Relaxed structures from a DFT study of these cases:
- an O vacancy near the interface of amorphous Al2O3 on amorphous InGaZnO4
- an O vacancy with added 2 F near the interface of amorphous Al2O3 on amorphous InGaZnO4

They can include metastable forms and reference structures, such as a clean host or a free molecule. Learned potentials proposed many of the starting structures, and made any amorphous part.

A periodic cell (Al52F2Ga20In20O157Zn20), relaxed in r2SCAN:
271
Lattice="11 0 0 0 11 0 0 0 25.6374" pbc="T T T"
O 7.57 9.492 0.241
Ga 8.28 3.736 0.294
O 0.267 9.924 0.254
In 2.558 3.954 0.494
Zn 6.889 0.251 0.677
Zn 3.545 0.549 0.675
O 5.71 7.193 0.669
O 8.967 5.323 1.032
Ga 5.676 5.299 1.067
In 10.945 6.146 1.145
In 3.569 7.526 1.079
O 1.383 7.722 1.127
In 9.404 9.103 1.084
O 5.848 3.238 1.176
O 3.825 5.396 1.312
O 3.073 2.216 1.634
O 9.04 2.661 1.615
Zn 10.948 2.888 1.646
O 3.324 9.818 1.579
O 0.379 0.967 1.759
Zn 1.454 9.636 1.861
O 0.891 4.469 2.18
O 5.756 0.321 2.304
O 9.64 7.517 2.525
Ga 5.786 2.128 2.581
O 8.795 10.568 2.56
O 6.381 5.559 2.865
Zn 8.433 5.788 2.868
Ga 10.377 0.299 3.142
O 4.292 7.731 3.078
Ga 2.843 2.041 3.43
Zn 8.841 2.832 3.524
O 0.389 9.7 3.519
In 4.288 9.922 3.457
O 1.076 6.718 3.708
O 7.119 2.087 3.872
O 4.592 2.72 3.898
Zn 4.964 4.727 3.987
Ga 1.291 4.872 3.972
Ga 10.724 7.938 3.98
O 2.891 0.369 4.13
O 9.29 4.559 4.198
In 6.066 7.392 4.203
Zn 2.9 7.121 4.312
In 7.469 10.948 4.284
O 1.616 2.997 4.363
O 6.055 9.451 4.423
O 10.054 1.46 4.524
O 3.165 5.175 4.564
O 7.91 6.977 5.006
Zn 1.598 10.194 5.03
O 2.969 8.863 5.121
Ga 5.732 2.418 5.514
Zn 0.045 2.852 5.65
O 6.156 4.275 5.586
O 8.817 10.097 5.67
O 10.603 8 5.775
O 0.744 4.836 5.884
In 8.218 5.065 5.87
O 6.644 0.929 6.043
O 4.989 6.873 5.971
In 2.713 3.952 6.308
O 4.121 2.279 6.536
In 8.675 8.23 6.696
In 9.822 0.456 6.839
Zn 0.199 6.445 6.768
O 0.867 10.654 6.764
In 3.924 8.35 6.909
Zn 2.724 0.863 7.096
O 1.437 2.45 7.141
O 9.658 2.558 7.108
Zn 5.42 5.487 7.244
O 9.217 6.16 7.414
O 4.172 10.402 7.352
O 1.78 7.555 7.583
F 7.4 4.217 7.701
O 6.96 8.81 7.78
In 6.363 10.847 7.781
O 3.921 4.471 7.937
Ga 0.866 9.168 7.916
O 8.421 0.314 8.45
Ga 4.35 2.695 8.486
O 10.148 8.797 8.48
O 6.044 1.896 8.625
In 8.087 2.455 8.683
In 0.221 3.055 8.766
O 6.026 6.12 9.037
O 4.205 8.28 9.017
O 3.284 1.178 9.068
Zn 8.274 5.482 9.148
O 1.944 9.751 9.337
Ga 3.831 10.162 9.268
O 10.883 1.06 9.382
Zn 2.365 7.276 9.467
O 9.447 3.849 9.615
In 6.312 8.157 9.652
O 5.608 10.42 9.913
Zn 1.604 0.543 10
O 1.63 3.922 9.998
Ga 10.021 7.869 10.102
O 4.487 3.349 10.337
F 6.95 4.127 10.301
O 8.307 7.108 10.269
Ga 5.099 5.139 10.352
O 0.532 6.868 10.372
In 9.393 0.147 10.499
Zn 5.947 1.527 10.576
O 7.944 1.631 10.735
O 3.422 6.262 10.684
Ga 2.839 3.042 11.155
O 9.83 9.305 11.303
O 2.132 1.416 11.605
In 1.151 5.282 11.633
In 9.087 3.084 11.685
O 3.427 9.314 11.745
Ga 4.261 7.449 11.895
O 5.936 8.451 11.938
O 5.569 5.905 12.022
Zn 7.599 6.365 12.045
Zn 5.076 10.318 12.205
O 5.168 1.232 12.276
O 10.967 3.559 12.303
O 10.083 0.932 12.506
O 2.799 4.207 12.568
O 8.341 4.74 12.615
Ga 0.883 1.245 12.917
Ga 9.848 8.946 13.126
Ga 2.33 9.093 13.241
O 8.33 7.811 13.281
Zn 4.365 4.883 13.394
O 3.312 7.326 13.448
O 0.581 8.255 13.412
O 0.48 5.589 13.634
Ga 5.96 2.022 13.685
O 7.824 2.201 13.731
Ga 6.689 8.466 13.774
O 1.544 10.739 13.793
O 5.907 3.839 13.981
O 6.276 10.218 14.039
Al 0.027 3.952 14.108
Al 7.764 4.08 14.126
O 0.761 2.326 14.371
Al 0.635 6.965 14.638
O 9.553 9.982 14.611
In 9.349 1.103 14.761
O 9.414 3.74 14.925
O 3.11 9.224 15.05
O 7.473 5.587 15.099
O 5.742 7.614 15.22
O 4.141 5.685 15.317
Al 3.654 7.503 15.279
O 5.352 1.464 15.378
Al 1.934 10.448 15.535
O 10.226 7.258 15.642
O 1.992 6.751 15.688
Al 6.206 10.934 15.653
O 3.068 3.368 15.773
Al 5.825 5.715 15.841
O 0.694 4.238 15.995
Al 2.466 5.027 16.046
Al 1.393 2.486 16.077
Al 8.663 6.512 16.075
Al 9.852 9.005 16.103
O 7.846 0.337 16.207
O 2.246 0.968 16.284
O 0.512 9.677 16.343
Al 4.599 2.762 16.395
O 8.196 8.266 16.362
O 10.524 1.859 16.566
Al 9.78 3.548 16.72
O 5.735 4.114 16.774
O 5.545 9.757 16.78
Al 6.525 8.231 16.933
O 8.935 5.156 17.222
O 8.057 2.825 17.284
O 3.958 7.668 17.27
O 6.642 6.404 17.388
Al 7.263 4.351 17.638
O 2.767 10.179 17.738
Al 7.895 1.153 17.776
O 2.515 5.206 17.822
Al 4.211 9.309 17.844
O 4.295 1.943 17.913
O 1.555 2.584 18.039
Al 2.645 1.048 18.131
Al 1.029 9.601 18.05
Al 2.736 6.873 18.313
O 10.336 3.528 18.512
O 1.38 7.957 18.536
O 10.187 9.108 18.496
O 6.478 0.536 18.642
Al 10.882 1.782 18.608
Al 1.166 4.303 18.647
O 6.746 8.517 18.715
O 0.87 0.209 18.818
O 9.309 0.816 18.77
O 0.133 5.759 18.887
Al 9.465 5.069 19.21
Al 7.207 6.806 19.161
O 7.464 4.769 19.346
O 8.951 6.859 19.325
Al 10.709 7.455 19.253
Al 5.114 1.53 19.462
O 4.559 9.352 19.638
Al 9.48 10.293 19.639
Al 6.382 9.983 19.793
O 3.34 0.913 19.886
O 3.455 6.744 19.931
O 1.885 4.244 20.342
O 0.449 1.923 20.429
O 5.982 2.821 20.443
O 5.948 6.411 20.36
O 7.997 10.167 20.508
Al 0.97 0.208 20.704
Al 4.837 7.779 20.744
Al 6.151 4.642 20.79
O 2.072 9.772 20.847
O 5.57 0.37 20.878
O 9.768 4.73 20.941
Al 3.756 10.495 20.936
O 0.112 7.498 20.986
Al 2.946 5.487 21.055
O 10.449 10.36 21.068
Al 1.291 3.001 21.473
O 6.191 8.795 21.475
O 4.375 4.591 21.638
Al 6.59 1.679 21.809
Al 0.049 5.803 21.809
Al 1.663 8.187 21.77
O 3.605 8.235 22.011
Al 7.59 9.624 22.139
O 8.259 2.347 22.236
O 1.816 6.287 22.151
O 7.189 4.867 22.301
Al 8.871 4.197 22.385
O 0.991 0.483 22.523
O 2.687 2.465 22.501
O 0.425 3.975 22.633
O 3.86 10.938 22.753
Al 4.133 3.384 22.915
Al 10.605 10.251 22.863
O 6.99 0.117 23.009
O 9.058 9.086 22.991
O 5.604 2.418 23.118
O 9.789 5.957 23.093
Al 2.46 0.86 23.305
O 0.764 8.871 23.276
O 5.024 6.448 23.621
Al 4.143 7.917 23.64
Al 6.579 5.769 23.709
Al 5.345 10.836 23.731
Al 9.277 7.475 23.772
Al 8.686 1.713 23.857
O 9.99 0.534 24.181
O 9.302 3.54 24.192
O 7.578 7.175 24.2
Al 0.087 3.934 24.328
O 5.36 9.134 24.258
O 4.049 3.489 24.684
O 2.825 8.061 24.767
O 2.132 0.546 24.967
Al 5.703 2.66 25.014
Al 1.039 8.412 25.017
O 6.677 4.606 25.086
O 5.178 0.827 25.207
O 7.489 1.958 25.17
O 0.993 5.149 25.204
O 10.26 7.683 25.237
Al 6.558 8.23 25.21
O 0.558 2.581 25.358
Al 0.428 0.75 25.515

A periodic cell (Al52F2Ga20In20O157Zn20), relaxed in r2SCAN:
271
Lattice="11 0 0 0 11 0 0 0 25.6374" pbc="T T T"
O 7.578 9.488 0.209
O 0.284 9.93 0.236
Ga 8.281 3.762 0.325
In 2.558 3.957 0.477
Zn 6.959 0.257 0.71
Zn 3.541 0.551 0.681
O 5.717 7.191 0.669
In 9.418 9.109 1.036
Ga 5.676 5.298 1.076
O 8.949 5.339 1.116
In 10.937 6.165 1.136
In 3.574 7.524 1.079
O 1.397 7.728 1.12
O 5.84 3.218 1.171
O 3.823 5.399 1.274
O 3.091 2.222 1.643
O 9.062 2.672 1.622
O 3.317 9.837 1.6
O 0.377 0.988 1.737
Zn 10.967 2.913 1.652
Zn 1.446 9.626 1.86
O 0.906 4.507 2.153
O 5.813 0.285 2.369
O 8.745 10.62 2.446
O 9.728 7.57 2.478
Ga 5.75 2.118 2.576
O 6.358 5.519 2.865
Zn 8.462 5.862 2.962
Ga 10.323 0.32 3.071
O 4.283 7.721 3.074
Ga 2.813 2.058 3.435
Zn 8.799 2.889 3.514
O 0.357 9.754 3.498
In 4.219 9.889 3.506
O 7.103 2.115 3.849
O 1.091 6.747 3.77
O 4.579 2.694 3.917
Ga 1.317 4.888 3.943
Zn 4.996 4.691 3.991
Ga 10.738 7.985 3.984
In 7.343 10.92 4.148
O 2.884 0.404 4.17
In 6.035 7.354 4.235
O 1.529 2.992 4.305
O 9.366 4.513 4.307
Zn 2.955 7.077 4.363
O 10.033 1.454 4.49
O 3.181 5.094 4.495
O 5.964 9.414 4.524
O 8.02 6.953 4.692
Zn 1.544 10.265 5.022
O 2.871 8.893 5.081
Ga 5.751 2.437 5.507
O 8.719 10.029 5.483
Zn 0.013 3.014 5.621
O 6.187 4.268 5.635
O 10.587 8.102 5.792
O 0.852 4.894 5.876
In 8.207 5.117 5.915
O 4.72 6.854 5.887
O 6.643 0.925 5.989
In 2.758 3.988 6.319
In 9.729 0.527 6.47
O 4.166 2.322 6.583
In 8.604 8.206 6.603
Zn 0.321 6.525 6.7
O 0.768 10.735 6.738
In 3.796 8.393 6.885
F 7.049 6.615 7.002
Zn 2.731 0.939 7.093
O 1.463 2.484 7.119
O 9.703 2.605 7.061
Zn 5.386 5.573 7.315
O 4.128 10.447 7.318
O 9.487 6.159 7.357
O 1.73 7.693 7.598
In 6.329 10.874 7.719
F 7.476 4.296 7.879
O 7.117 8.957 7.927
Ga 0.776 9.284 7.897
O 3.908 4.508 7.988
O 8.457 0.377 8.175
Ga 4.401 2.736 8.527
In 8.162 2.441 8.603
O 6.099 1.933 8.653
O 10.107 9.011 8.659
In 0.267 3.011 8.771
Zn 8.745 5.508 9.047
O 4.201 8.323 8.982
O 3.296 1.206 9.11
Ga 3.848 10.224 9.233
O 5.873 6.035 9.261
O 1.945 9.758 9.336
Zn 2.266 7.563 9.549
O 10.914 1.115 9.586
In 6.294 8.07 9.612
O 9.452 3.783 9.655
O 5.615 10.443 9.87
O 1.685 3.867 10.004
In 9.353 10.869 10.02
Zn 1.625 0.508 10.111
O 8.334 7.017 10.221
Ga 9.999 7.878 10.173
O 4.537 3.398 10.362
Ga 4.693 5.255 10.401
O 0.491 6.875 10.359
Zn 6.069 1.327 10.566
O 8.056 1.467 10.624
O 3.21 6.408 10.764
Ga 2.881 2.965 11.17
O 9.768 9.334 11.338
In 1.214 5.296 11.601
O 2.182 1.367 11.7
In 9.202 2.802 11.766
O 3.401 9.341 11.806
O 5.921 8.455 11.921
O 5.444 5.91 12.047
Zn 7.541 6.254 11.976
Ga 4.235 7.503 11.974
O 5.202 1.229 12.25
O 10.962 3.661 12.27
Zn 5.051 10.316 12.29
O 8.122 4.504 12.389
O 2.868 4.214 12.498
O 10.129 1.032 12.775
Ga 0.951 1.247 13.047
Ga 9.813 8.916 13.142
O 8.315 7.726 13.221
Ga 2.317 9.113 13.316
O 0.57 8.264 13.414
Zn 4.351 4.87 13.453
O 3.276 7.348 13.508
O 0.627 5.597 13.646
Ga 5.936 2.019 13.695
O 7.796 2.163 13.762
Ga 6.699 8.424 13.751
O 1.552 10.736 13.909
O 5.883 3.824 14.027
O 6.269 10.179 14.036
Al 0.081 3.984 14.062
Al 7.76 4.044 14.056
O 1.012 2.502 14.338
Al 0.677 6.976 14.649
O 9.507 9.913 14.631
In 9.32 1.044 14.795
O 9.451 3.794 14.837
O 7.484 5.569 15.03
O 3.15 9.233 15.101
O 5.755 7.598 15.212
O 4.143 5.691 15.343
Al 3.671 7.507 15.324
O 5.327 1.432 15.379
O 10.234 7.227 15.614
Al 1.98 10.433 15.647
Al 6.196 10.908 15.648
O 3.091 3.4 15.831
Al 5.846 5.679 15.821
O 2 6.777 15.751
Al 8.668 6.479 16.036
Al 1.428 2.515 16.084
O 0.683 4.261 16.084
Al 2.47 5.048 16.088
Al 9.859 8.961 16.11
O 7.83 0.298 16.217
O 2.269 0.994 16.312
Al 4.612 2.749 16.413
O 8.208 8.224 16.367
O 0.508 9.654 16.37
O 10.549 1.864 16.472
Al 9.833 3.567 16.662
O 5.76 4.09 16.773
O 5.551 9.738 16.785
Al 6.532 8.207 16.928
O 8.086 2.796 17.233
O 8.938 5.136 17.189
O 3.979 7.659 17.294
O 6.652 6.38 17.365
Al 7.293 4.311 17.622
O 2.757 10.162 17.707
Al 7.9 1.141 17.77
Al 4.216 9.305 17.849
O 4.308 1.935 17.934
O 2.537 5.208 17.86
Al 2.65 1.052 18.149
O 1.552 2.579 18.06
Al 1.016 9.582 18.081
Al 2.749 6.874 18.334
O 10.327 3.508 18.494
O 10.19 9.09 18.522
O 6.49 0.527 18.647
Al 10.892 1.784 18.631
Al 1.163 4.303 18.636
O 1.387 7.946 18.567
O 9.329 0.804 18.746
O 6.754 8.496 18.71
O 0.881 0.203 18.825
O 0.125 5.746 18.879
Al 7.212 6.781 19.142
Al 9.465 5.044 19.207
O 7.478 4.734 19.33
O 8.95 6.833 19.325
Al 10.703 7.435 19.266
Al 5.127 1.511 19.477
O 4.565 9.342 19.635
Al 9.486 10.291 19.645
Al 6.391 9.964 19.791
O 3.344 0.89 19.896
O 3.468 6.739 19.949
O 1.875 4.247 20.346
O 5.959 6.386 20.346
O 0.449 1.916 20.439
O 5.998 2.8 20.458
O 8.002 10.172 20.51
Al 0.983 0.202 20.712
Al 4.854 7.761 20.744
Al 6.162 4.622 20.787
O 2.075 9.76 20.846
O 5.576 0.349 20.882
O 9.776 4.71 20.938
O 0.112 7.48 20.996
Al 3.766 10.47 20.953
Al 2.955 5.473 21.059
O 10.456 10.363 21.072
Al 1.295 2.998 21.475
O 6.212 8.773 21.461
O 4.384 4.572 21.633
Al 6.604 1.656 21.825
Al 0.061 5.785 21.808
Al 1.67 8.177 21.77
O 3.623 8.248 22.006
Al 7.595 9.619 22.139
O 1.83 6.282 22.156
O 8.271 2.343 22.255
O 7.193 4.856 22.302
Al 8.878 4.198 22.389
O 1.004 0.478 22.527
O 2.695 2.461 22.493
O 0.429 3.972 22.636
O 3.873 10.935 22.766
Al 4.147 3.369 22.914
Al 10.614 10.25 22.866
O 6.989 0.104 23.011
O 9.067 9.085 22.988
O 5.613 2.395 23.13
O 9.788 5.943 23.084
Al 2.473 0.861 23.305
O 0.776 8.869 23.268
O 5.03 6.439 23.606
Al 4.154 7.912 23.634
Al 6.584 5.758 23.712
Al 9.283 7.468 23.754
Al 5.354 10.831 23.755
Al 8.706 1.732 23.88
O 10.005 0.544 24.186
O 9.306 3.553 24.215
O 7.586 7.165 24.192
Al 0.091 3.948 24.331
O 5.37 9.122 24.251
O 4.055 3.472 24.681
O 2.839 8.066 24.762
O 2.145 0.559 24.967
Al 5.709 2.639 25.025
Al 1.056 8.411 25.007
O 6.689 4.608 25.1
O 5.198 0.809 25.242
O 7.503 1.953 25.187
O 0.988 5.173 25.192
O 10.275 7.679 25.211
Al 6.565 8.221 25.205
O 0.583 2.599 25.355
Al 0.441 0.763 25.507

A periodic cell (Al52F2Ga20In20O157Zn20, charge +1, net moment 1 μB), relaxed in r2SCAN:
271
Lattice="11 0 0 0 11 0 0 0 25.6374" pbc="T T T"
O 7.556 9.493 0.215
O 0.272 9.926 0.243
Ga 8.282 3.751 0.322
In 2.556 3.938 0.496
Zn 6.949 0.275 0.687
Zn 3.554 0.549 0.692
O 5.692 7.186 0.673
In 9.394 9.104 1.04
Ga 5.671 5.287 1.056
O 8.949 5.337 1.09
In 3.548 7.5 1.079
O 5.851 3.238 1.163
In 10.93 6.147 1.177
O 1.367 7.726 1.152
O 3.821 5.373 1.311
O 9.069 2.669 1.625
O 3.316 9.84 1.621
O 0.403 0.98 1.747
O 3.096 2.212 1.665
Zn 10.974 2.904 1.654
Zn 1.443 9.647 1.858
O 0.907 4.485 2.204
O 5.809 0.345 2.334
O 8.768 10.644 2.422
O 9.609 7.565 2.529
Ga 5.754 2.166 2.589
O 6.355 5.516 2.856
Zn 8.43 5.819 2.941
Ga 10.336 0.325 3.075
O 4.181 7.672 3.082
Ga 2.851 2.057 3.464
Zn 8.847 2.88 3.531
O 0.356 9.744 3.514
In 4.23 9.886 3.515
O 0.966 6.703 3.777
O 7.111 2.166 3.859
O 4.583 2.75 3.924
Zn 4.903 4.711 3.959
Ga 1.265 4.857 4.016
Ga 10.678 8.002 3.981
In 7.3 10.918 4.051
O 2.911 0.406 4.22
O 9.335 4.572 4.249
In 5.96 7.269 4.189
O 6.052 9.293 4.234
Zn 2.789 7.133 4.289
O 1.593 2.997 4.368
O 10.092 1.481 4.494
O 3.14 5.203 4.604
O 7.85 6.869 4.95
Zn 1.559 10.268 5.039
O 2.876 8.874 5.106
O 8.668 10.07 5.424
Ga 5.873 2.464 5.519
O 6.057 4.418 5.629
O 6.125 0.637 5.705
Zn 0.218 2.879 5.758
O 10.534 8.091 5.793
In 8.149 4.952 5.896
O 0.834 4.865 5.973
O 4.944 6.939 6.052
F 7.744 2.646 6.305
In 9.736 0.512 6.415
In 2.83 4.093 6.428
In 8.538 8.21 6.488
O 4.273 2.464 6.646
Zn 0.186 6.496 6.706
O 0.721 10.713 6.721
In 3.752 8.339 6.922
Zn 2.914 0.987 7.038
O 1.668 2.494 7.231
O 10.005 2.494 7.239
Zn 5.466 5.558 7.295
O 9.26 6.174 7.332
O 4.068 10.411 7.315
O 1.663 7.667 7.601
In 6.326 10.82 7.562
O 6.99 8.799 7.734
Ga 0.759 9.289 7.889
F 7.364 4.431 7.985
O 8.412 0.345 8.068
O 3.961 4.583 8.162
In 8.169 2.458 8.485
O 6.129 1.879 8.63
Ga 4.46 2.728 8.584
O 10.093 9.023 8.685
In 0.332 2.954 8.858
O 4.151 8.325 9.029
Zn 8.723 5.502 9.104
O 3.387 1.169 9.192
O 5.92 6.153 9.153
Ga 3.861 10.224 9.219
O 1.921 9.754 9.336
Zn 2.227 7.622 9.562
In 6.296 8.163 9.605
O 9.41 3.753 9.667
O 5.713 10.352 9.734
O 10.947 1.12 9.772
In 9.376 10.828 9.9
O 1.663 3.85 10.144
Zn 1.685 0.482 10.168
Ga 4.664 5.297 10.188
O 8.33 7.049 10.234
Ga 9.998 7.892 10.207
O 4.577 3.429 10.4
O 0.486 6.882 10.381
Zn 6.12 1.181 10.505
O 8.074 1.375 10.553
O 3.198 6.411 10.736
Ga 2.958 2.974 11.239
O 9.775 9.364 11.341
In 1.336 5.391 11.632
In 9.11 2.708 11.733
O 2.234 1.38 11.75
O 3.397 9.361 11.807
O 5.47 5.924 11.904
Ga 4.262 7.512 11.925
O 5.918 8.495 11.942
Zn 7.523 6.274 11.953
O 5.242 1.211 12.2
O 10.812 3.756 12.334
O 8.255 4.556 12.396
Zn 5.006 10.323 12.403
O 2.869 4.224 12.574
O 10.181 1.111 12.799
Ga 1.007 1.203 13.087
Ga 9.81 8.922 13.128
O 8.316 7.735 13.215
Ga 2.319 9.09 13.315
Zn 4.425 4.931 13.376
O 0.572 8.259 13.405
O 3.306 7.323 13.463
Ga 5.959 2.036 13.64
O 0.542 5.614 13.603
O 7.827 2.176 13.682
Ga 6.711 8.44 13.756
O 5.94 3.851 13.93
O 1.561 10.706 13.941
Al 7.797 4.071 14.049
O 6.269 10.196 14.051
Al 0.082 4.023 14.196
O 1.04 2.542 14.292
Al 0.654 6.98 14.644
O 9.518 9.931 14.613
In 9.328 1.06 14.795
O 9.433 3.779 14.878
O 7.499 5.59 15.018
O 3.171 9.213 15.076
O 5.762 7.61 15.209
O 5.353 1.468 15.335
O 4.174 5.687 15.318
Al 3.694 7.496 15.298
O 10.227 7.228 15.624
O 2.015 6.76 15.686
Al 2.012 10.406 15.685
Al 6.196 10.935 15.655
O 3.105 3.4 15.829
Al 5.867 5.7 15.818
O 0.702 4.283 16.017
Al 1.443 2.524 16.069
Al 2.507 5.052 16.069
Al 8.655 6.493 16.068
Al 9.862 8.973 16.093
O 7.836 0.324 16.207
O 2.275 1 16.292
O 10.563 1.879 16.444
Al 4.626 2.754 16.402
O 8.21 8.253 16.361
O 0.51 9.647 16.372
Al 9.786 3.538 16.7
O 5.78 4.096 16.741
O 5.546 9.754 16.782
Al 6.537 8.229 16.93
O 8.933 5.13 17.196
O 8.082 2.793 17.257
O 3.981 7.654 17.283
O 6.679 6.394 17.353
Al 7.288 4.314 17.635
O 2.753 10.153 17.658
Al 7.908 1.132 17.783
O 2.531 5.217 17.84
Al 4.216 9.3 17.848
O 4.324 1.928 17.914
O 1.556 2.593 18.042
Al 2.655 1.059 18.137
Al 1.008 9.581 18.089
Al 2.759 6.875 18.341
O 10.332 3.505 18.495
O 10.201 9.095 18.542
O 6.496 0.521 18.645
O 1.394 7.944 18.559
O 9.348 0.799 18.742
Al 10.911 1.786 18.654
Al 1.176 4.311 18.651
O 6.754 8.503 18.709
O 0.905 0.212 18.821
O 0.126 5.744 18.876
Al 9.468 5.048 19.22
Al 7.215 6.791 19.151
O 7.476 4.743 19.335
O 8.955 6.837 19.321
Al 10.711 7.435 19.271
Al 5.133 1.511 19.471
O 4.556 9.341 19.631
Al 9.486 10.291 19.658
Al 6.388 9.963 19.802
O 3.353 0.889 19.872
O 3.468 6.737 19.954
O 1.885 4.249 20.35
O 5.955 6.391 20.344
O 0.463 1.921 20.444
O 5.998 2.803 20.449
O 8.001 10.175 20.515
Al 0.987 0.203 20.723
Al 6.155 4.625 20.793
Al 4.849 7.762 20.754
O 2.076 9.762 20.843
O 5.573 0.352 20.877
O 9.783 4.71 20.946
Al 3.767 10.478 20.949
O 0.119 7.478 20.998
Al 2.955 5.48 21.073
O 10.458 10.37 21.079
Al 1.301 3.006 21.488
O 6.208 8.78 21.456
O 4.385 4.576 21.636
Al 6.601 1.66 21.827
Al 0.062 5.79 21.827
Al 1.668 8.181 21.78
O 3.616 8.248 22.014
Al 7.592 9.62 22.147
O 1.831 6.287 22.168
O 8.269 2.345 22.253
O 7.193 4.865 22.298
Al 8.873 4.202 22.395
O 1.007 0.478 22.533
O 2.698 2.46 22.497
O 0.445 3.987 22.648
O 3.87 10.938 22.759
Al 4.144 3.377 22.922
Al 10.612 10.251 22.876
O 6.978 0.103 23.01
O 9.065 9.086 22.994
O 5.614 2.411 23.125
O 9.782 5.949 23.091
Al 2.475 0.862 23.315
O 0.769 8.867 23.279
O 5.019 6.437 23.606
Al 4.135 7.905 23.646
Al 6.578 5.765 23.707
Al 9.27 7.47 23.77
Al 5.345 10.825 23.754
Al 8.713 1.737 23.877
O 10.007 0.545 24.188
O 9.314 3.551 24.209
O 7.57 7.176 24.197
Al 0.096 3.95 24.343
O 5.346 9.12 24.258
O 4.052 3.477 24.688
O 2.815 8.045 24.777
O 2.151 0.55 24.976
Al 5.71 2.647 25.017
Al 1.032 8.402 25.022
O 6.69 4.61 25.085
O 5.191 0.82 25.228
O 7.505 1.962 25.18
O 0.985 5.166 25.228
O 10.259 7.674 25.233
Al 6.544 8.223 25.215
O 0.589 2.594 25.359
Al 0.446 0.757 25.513
